LuCuAl4Ge2 (R-3m)

This crystal was derived from YCuAl4Ge2 (R-3m; itself a constructed crystal) by replacing Y by La, then replacing La by Lu.

How was it computed?
PBEsol: plane-wave DFT, gave the structure
PET-OMat-S: machine-learned potential, relaxed for itself
r2SCAN: meta-GGA DFT, relaxed for itself

Computing times, on virtual CPUs of a shared AMD EPYC server
Method | k-points | One run
PBEsol | 10×10×10 | 98 s on 1 CPU
r2SCAN | 10×10×10 | 60 s on 1 CPU
HSE06 | 8×8×8 | 98 s on 8 CPUs
PET-OMat-S | n/a | under 1 s on 1 CPU
One run is the wall time to compute the 8-atom cell from scratch, at fixed geometry with those k-points, plus any analysis of its bands, orbitals and charges, which differs between methods.

The density of states is a broadened average over interpolated bands, and can be 20% or more from the value at the Fermi level itself.

What does the calculation predict?
Formation energy (eV/atom): PBEsol gives −0.335, PET-OMat-S gives −0.319, r2SCAN gives −0.381
Volume per atom (Å³): PBEsol gives 18.11, PET-OMat-S gives 18.73, r2SCAN gives 18.32
Bulk modulus (GPa): PBEsol gives 89, PET-OMat-S gives 82
Density of states at E_F (states/eV per atom): PBEsol gives 0.16, r2SCAN gives 0.14
Shear modulus (GPa): PBEsol gives 56, PET-OMat-S gives 44
Debye temperature from elasticity (K): PBEsol gives 395, PET-OMat-S gives 353
Highest phonon at Γ (cm⁻¹): PBEsol gives 314, PET-OMat-S gives 295

It has no band gap in PBEsol. It has none in HSE06 either.

What is known of its stability?
At 0 K, PBEsol finds no imaginary vibration at the zone centre.

Where are the atoms?
{"space_group": "R-3m (No. 166, hexagonal axes)", "abc_angstrom": [4.098, 4.098, 29.898], "angles": [90, 90, 120], "sites": [["Al", "6c", 0, 0, 0.1906], ["Al", "6c", 0, 0, 0.4186], ["Cu", "3b", 0, 0, 0.5], ["Ge", "6c", 0, 0, 0.2793], ["Lu", "3a", 0, 0, 0]]}